Relaxed point defects in W2La2O9 (P21/c)

Each is one defect in a periodic cell, named by the atoms that it adds and removes. Nearby atoms may have rearranged, and its site needn't be the most stable one. Unless it was free, the lattice is the bulk crystal's, which may come from another functional.

N in place of one O atom (La16NO71W16, charge +1), loosely relaxed in r2SCAN:
104
Lattice="-4.9383 0 -8.944 7.7201 -10.0356 0.0169 -7.7201 -10.0356 -0.0169" pbc="T T T"
O -9.575 -13.367 -8.778
W -9.501 -7.255 -8.67
W -1.743 -7.307 -8.641
La -10.783 -10.387 -8.3
O -6.855 -13.798 -8.222
O -1.965 -12.907 -8.241
La -2.966 -10.453 -8.221
O -6.965 -3.769 -8.207
O -5.292 -6.267 -8.079
O -5.274 -16.278 -8.015
O -0.95 -8.967 -7.98
O -8.713 -8.908 -7.991
O -3.322 -18.115 -7.702
O -7.407 -11.446 -7.704
O -3.314 -8.103 -7.705
La -3.605 -14.499 -7.567
O 0.354 -11.421 -7.628
La -3.593 -4.535 -7.606
O -4.647 -12.229 -7.459
O -5.695 -9.134 -7.524
O 2.066 -9.131 -7.503
O -4.643 -2.236 -7.475
O -1.525 -16.01 -7.413
O -1.484 -6.042 -7.392
W -5.016 -17.555 -6.773
W -5.036 -7.528 -6.82
W -6.232 -12.568 -6.605
W 1.496 -12.561 -6.582
O -9.794 -11.108 -6.102
O -2.001 -10.994 -6.024
O -5.57 -14.141 -5.853
La -7.685 -9.517 -5.858
O -6.623 -7.243 -5.931
O 1.114 -7.246 -5.885
O -5.61 -4.135 -5.887
La 0.092 -9.5 -5.846
O -3.894 -16.418 -5.711
O -7.973 -13.162 -5.732
O -3.916 -6.394 -5.742
O -0.259 -13.176 -5.601
O -2.589 -13.999 -5.39
O -6.05 -11.276 -5.362
O -2.593 -3.977 -5.449
O 1.727 -11.292 -5.323
O -1.596 -17.959 -5.159
La -0.564 -15.581 -5.192
O -4.331 -8.791 -5.199
O 3.407 -8.789 -5.158
O -1.595 -7.933 -5.139
La -0.555 -5.49 -5.141
W -1.847 -12.309 -4.824
W -1.803 -2.313 -4.808
W -3.12 -17.784 -4.152
W -3.146 -7.757 -4.193
O -3.449 -12.087 -3.975
La -4.411 -14.63 -3.77
O -8.376 -11.303 -3.796
La -4.408 -4.571 -3.812
O -3.361 -2.17 -3.832
O -0.669 -11.414 -3.692
O -6.692 -8.805 -3.622
O 1.047 -8.842 -3.573
O -2.335 -16.151 -3.517
O -2.372 -6.095 -3.534
O -4.733 -6.942 -3.252
O 3.024 -6.965 -3.211
O -1.041 -3.669 -3.202
O 0.587 -15.962 -3.054
O 1.538 -12.882 -3.104
La -5.013 -10.576 -3.096
La 2.803 -10.575 -3.129
O 0.661 -5.946 -3.063
O -6.06 -12.847 -3.016
O 4.856 -9.051 -2.917
O -2.912 -9.027 -2.941
O -1.561 -13.599 -2.781
W -6.421 -7.534 -2.386
W 1.304 -7.558 -2.337
W 0.067 -2.528 -2.127
N -2.762 -13.712 -1.953
W 0.112 -12.421 -2.046
O -3.47 -4.008 -1.531
O -0.255 -17.898 -1.427
O -7 -10.944 -1.426
O 0.939 -10.944 -1.405
O -0.279 -7.81 -1.444
La -1.343 -5.544 -1.39
La -1.261 -15.662 -1.269
O 2.434 -8.665 -1.253
O -5.305 -8.646 -1.274
O -1.634 -1.94 -1.228
O -1.464 -11.699 -1.134
O 0.35 -13.766 -0.877
O -3.98 -11.061 -0.897
O 3.764 -11.102 -0.925
O 0.314 -3.787 -0.87
O 1.965 -16.274 -0.712
La 5.794 -9.601 -0.663
O 4.743 -7.155 -0.662
O -3.02 -7.087 -0.691
O 2.022 -6.262 -0.708
La -2.017 -9.451 -0.649
W 4.52 -12.771 -0.274
W -3.041 -12.691 -0.339

N in place of one O atom (La16NO71W16, charge +3), loosely relaxed in r2SCAN:
104
Lattice="-4.9383 0 -8.944 7.7201 -10.0356 0.0169 -7.7201 -10.0356 -0.0169" pbc="T T T"
O -7.42 -14.162 -8.684
W -9.429 -7.284 -8.623
W -1.775 -7.333 -8.645
O -9.901 -12.919 -8.4
O -1.958 -12.912 -8.26
La -3.026 -10.527 -8.242
La -10.863 -10.336 -8.231
O -6.947 -3.727 -8.25
O -5.342 -6.304 -8.065
O -5.302 -16.26 -8.047
O -1.001 -8.987 -7.977
O -8.674 -8.942 -7.948
O -7.23 -11.536 -7.774
O -3.293 -18.058 -7.66
O 0.327 -11.373 -7.664
O -3.362 -8.144 -7.711
La -3.54 -14.554 -7.585
La -3.679 -4.571 -7.575
O -4.702 -12.364 -7.534
O -5.736 -9.174 -7.483
O 2.098 -9.127 -7.53
O -4.662 -2.183 -7.521
O -1.447 -16.014 -7.389
O -1.56 -6.055 -7.405
W -5.04 -17.533 -6.811
W -5.04 -7.558 -6.809
W 1.506 -12.506 -6.652
W -6.156 -12.557 -6.439
O -9.729 -11.07 -6.103
O -5.573 -14.195 -5.854
O -7.905 -13.125 -5.857
O -6.607 -7.265 -5.874
O 1.096 -7.261 -5.905
O -5.659 -4.075 -5.886
O -0.346 -13.11 -5.798
O -2.251 -11.086 -5.822
La -7.679 -9.476 -5.775
La 0.02 -9.498 -5.826
O -3.936 -16.417 -5.694
O -3.937 -6.385 -5.744
O -2.563 -3.936 -5.469
O -2.736 -13.927 -5.283
O -5.829 -11.286 -5.274
O 1.681 -11.293 -5.335
O -4.321 -8.795 -5.173
O 3.425 -8.808 -5.168
La -0.597 -5.52 -5.169
O -1.566 -17.912 -5.134
La -0.505 -15.589 -5.133
O -1.6 -7.909 -5.145
W -1.692 -12.427 -4.782
W -1.804 -2.287 -4.803
W -3.127 -17.8 -4.172
W -3.146 -7.781 -4.164
O -8.288 -11.298 -3.853
La -4.515 -14.757 -3.763
La -4.365 -4.617 -3.822
O -3.314 -2.072 -3.849
O -0.597 -11.363 -3.71
O -6.651 -8.817 -3.558
O 1.021 -8.822 -3.592
O -2.385 -16.119 -3.512
O -2.348 -6.089 -3.543
O -0.816 -13.795 -3.313
O -1.009 -3.638 -3.273
O -3.215 -12.365 -3.222
O -4.666 -6.97 -3.205
O 3.032 -7.025 -3.189
O 0.697 -15.989 -3.051
La 2.782 -10.504 -3.136
O 0.704 -5.935 -3.099
O -6.022 -12.849 -3.005
O 1.825 -12.81 -2.987
La -4.986 -10.541 -2.996
O -2.863 -9.066 -2.934
O 4.879 -9.054 -2.934
W 1.272 -7.558 -2.336
W -6.398 -7.536 -2.317
W 0.228 -12.645 -2.182
N -2.839 -13.04 -2.055
W 0.084 -2.515 -2.143
O -3.456 -4.012 -1.559
O -1.769 -12.282 -1.473
O -0.318 -7.799 -1.468
O -0.254 -17.853 -1.404
La -1.323 -15.624 -1.399
O -6.973 -10.945 -1.436
La -1.363 -5.533 -1.389
O 0.526 -11.05 -1.301
O 2.368 -8.715 -1.258
O -1.642 -1.919 -1.278
O -5.278 -8.667 -1.225
O 3.712 -11.106 -0.956
O 0.386 -13.872 -0.882
O -3.953 -10.969 -0.859
O 0.308 -3.784 -0.893
O 2.044 -16.297 -0.681
La 5.758 -9.583 -0.66
La -1.938 -9.491 -0.669
O -2.952 -7.167 -0.668
O 4.702 -7.166 -0.669
O 1.985 -6.287 -0.727
W 4.513 -12.757 -0.319
W -3.315 -12.594 -0.05

N in place of one O atom (La16NO71W16, atomic moments summing to 0.7 μB), loosely relaxed in r2SCAN:
104
Lattice="-4.9383 0 -8.944 7.7201 -10.0356 0.0169 -7.7201 -10.0356 -0.0169" pbc="T T T"
W -9.466 -7.289 -8.653
W -1.752 -7.297 -8.641
O -9.681 -12.982 -8.315
O -1.959 -12.918 -8.274
La -2.999 -10.482 -8.266
La -10.739 -10.45 -8.269
O -6.922 -13.77 -8.202
O -6.95 -3.763 -8.235
O -5.287 -16.286 -8.073
O -5.287 -6.255 -8.079
O -0.963 -8.965 -7.996
O -8.681 -8.939 -7.986
O -3.312 -18.131 -7.709
O 0.355 -11.398 -7.662
O -3.305 -8.101 -7.706
La -3.596 -14.514 -7.582
O -7.326 -11.347 -7.631
La -3.618 -4.492 -7.563
O -4.64 -12.24 -7.481
O -5.67 -9.119 -7.54
O 2.043 -9.125 -7.524
O -4.662 -2.212 -7.496
O -1.492 -16.038 -7.403
O -1.493 -6.014 -7.409
W -5.03 -17.55 -6.821
W -5.027 -7.513 -6.818
W -6.221 -12.524 -6.593
W 1.477 -12.53 -6.587
O -9.77 -11.047 -6.042
O -2.052 -11.038 -6.012
O -5.582 -14.146 -5.899
O -6.602 -7.232 -5.922
O 1.112 -7.235 -5.909
O -5.58 -4.101 -5.889
La -7.652 -9.508 -5.84
La 0.042 -9.498 -5.838
O -3.901 -16.426 -5.747
O -7.95 -13.12 -5.71
O -0.236 -13.134 -5.702
O -3.904 -6.377 -5.747
O -2.58 -13.991 -5.428
O -2.578 -3.951 -5.423
O -5.971 -11.272 -5.32
O 1.728 -11.265 -5.334
O -4.314 -8.781 -5.196
O 3.405 -8.792 -5.181
La -0.551 -5.466 -5.155
O -1.586 -17.954 -5.149
La -0.548 -15.509 -5.145
O -1.591 -7.904 -5.139
W -1.804 -12.326 -4.78
W -1.793 -2.282 -4.777
W -3.131 -17.797 -4.181
W -3.142 -7.755 -4.173
La -4.421 -14.638 -3.842
O -3.355 -12.169 -3.823
O -8.352 -11.28 -3.768
O -0.62 -11.298 -3.761
La -4.381 -4.57 -3.805
O -3.352 -2.13 -3.819
O -6.658 -8.805 -3.602
O 1.044 -8.812 -3.597
O -2.351 -16.137 -3.536
O -2.351 -6.084 -3.532
O -1.053 -13.694 -3.191
O 3.02 -6.965 -3.229
O -4.694 -6.943 -3.24
O -1.041 -3.652 -3.196
O 0.651 -15.964 -3.059
La -4.982 -10.583 -3.082
La 2.745 -10.566 -3.1
O 0.653 -5.932 -3.071
O -6.068 -12.843 -3.043
O 1.67 -12.841 -3.036
O -2.883 -9.038 -2.939
O 4.841 -9.046 -2.928
W -6.418 -7.534 -2.352
W 1.302 -7.542 -2.349
W 0.1 -12.557 -2.147
W 0.086 -2.521 -2.125
N -3.44 -13.985 -1.597
O -0.28 -7.813 -1.454
O -3.447 -4.017 -1.544
O -0.275 -17.861 -1.446
La -1.34 -15.584 -1.362
O 0.719 -10.955 -1.403
O -6.974 -10.95 -1.42
La -1.339 -5.55 -1.382
O -1.658 -11.963 -1.273
O -5.293 -8.657 -1.27
O 2.416 -8.675 -1.266
O -1.635 -1.92 -1.239
O 0.343 -13.804 -0.876
O 3.74 -11.103 -0.942
O -3.983 -11.042 -0.898
O 0.337 -3.783 -0.868
O 2.011 -16.292 -0.707
La -1.955 -9.554 -0.67
La 5.779 -9.582 -0.668
O -2.979 -7.141 -0.679
O 4.739 -7.149 -0.663
O 2.015 -6.266 -0.723
W 4.531 -12.77 -0.293
W -3.17 -12.718 -0.27

N in place of one O atom (La16NO71W16, charge +2, atomic moments summing to 0.7 μB), loosely relaxed in r2SCAN:
104
Lattice="-4.9383 0 -8.944 7.7201 -10.0356 0.0169 -7.7201 -10.0356 -0.0169" pbc="T T T"
O -9.569 -13.346 -8.779
W -9.489 -7.248 -8.683
W -1.746 -7.303 -8.647
La -10.845 -10.345 -8.273
O -6.896 -13.777 -8.223
O -1.968 -12.896 -8.237
La -2.969 -10.44 -8.232
O -6.97 -3.762 -8.202
O -5.287 -6.26 -8.08
O -5.28 -16.269 -8.005
O -0.948 -8.965 -7.989
O -8.708 -8.897 -8.001
O -3.316 -18.086 -7.703
O -7.412 -11.413 -7.658
O -3.305 -8.09 -7.71
La -3.591 -14.506 -7.593
O 0.35 -11.413 -7.628
La -3.593 -4.531 -7.607
O -4.663 -12.235 -7.47
O -5.684 -9.127 -7.529
O 2.09 -9.134 -7.506
O -4.649 -2.225 -7.47
O -1.511 -16 -7.428
O -1.474 -6.032 -7.408
W -5.008 -17.554 -6.765
W -5.031 -7.52 -6.819
W -6.216 -12.569 -6.565
W 1.491 -12.557 -6.585
O -9.797 -11.106 -6.107
O -2.027 -10.973 -6.026
O -5.568 -14.151 -5.857
La -7.682 -9.511 -5.86
La 0.101 -9.491 -5.871
O -6.617 -7.24 -5.931
O 1.119 -7.249 -5.888
O -5.622 -4.13 -5.883
O -3.891 -16.419 -5.701
O -7.958 -13.154 -5.731
O -3.908 -6.387 -5.744
O -0.284 -13.174 -5.612
O -2.585 -3.968 -5.457
O -2.609 -14.003 -5.398
O -6.013 -11.28 -5.341
O 1.703 -11.298 -5.311
O -1.587 -17.952 -5.17
La -0.555 -15.586 -5.21
O -4.323 -8.785 -5.205
O 3.417 -8.796 -5.166
O -1.589 -7.933 -5.154
La -0.564 -5.488 -5.147
W -1.872 -12.316 -4.869
W -1.805 -2.304 -4.808
W -3.106 -17.791 -4.158
W -3.13 -7.758 -4.205
O -3.44 -12.127 -3.932
La -4.461 -14.682 -3.783
O -8.369 -11.299 -3.802
La -4.396 -4.567 -3.818
O -3.359 -2.165 -3.832
O -0.722 -11.503 -3.658
O 1.031 -8.85 -3.577
O -6.673 -8.823 -3.633
O -2.338 -16.154 -3.511
O -2.369 -6.096 -3.539
O -4.734 -6.94 -3.26
O 3.028 -6.994 -3.215
O -1.036 -3.666 -3.205
O 0.57 -15.986 -3.054
O 1.527 -12.891 -3.08
La -5.003 -10.578 -3.096
La 2.806 -10.566 -3.133
O 0.688 -5.941 -3.085
O -6.052 -12.851 -3.015
O 4.871 -9.062 -2.929
O -2.903 -9.026 -2.948
O -1.605 -13.639 -2.674
W -6.391 -7.549 -2.406
W 1.306 -7.561 -2.349
W 0.074 -2.527 -2.128
N -2.784 -13.703 -1.977
W 0.107 -12.425 -2.03
O -0.281 -7.788 -1.453
O -3.474 -4.008 -1.53
O -0.23 -17.937 -1.425
O -6.989 -10.946 -1.425
O 0.913 -10.943 -1.394
La -1.336 -5.528 -1.393
La -1.208 -15.781 -1.267
O 2.422 -8.672 -1.258
O -5.291 -8.647 -1.278
O -1.633 -1.946 -1.228
O -1.497 -11.7 -1.121
O 0.316 -13.785 -0.87
O 3.759 -11.104 -0.935
O -3.979 -11.045 -0.859
O 0.321 -3.782 -0.868
O 1.962 -16.273 -0.718
La 5.79 -9.618 -0.677
La -1.989 -9.405 -0.659
O 4.744 -7.171 -0.678
O -3.013 -7.077 -0.709
O 2.031 -6.26 -0.725
W 4.517 -12.769 -0.277
W -3.045 -12.595 -0.231
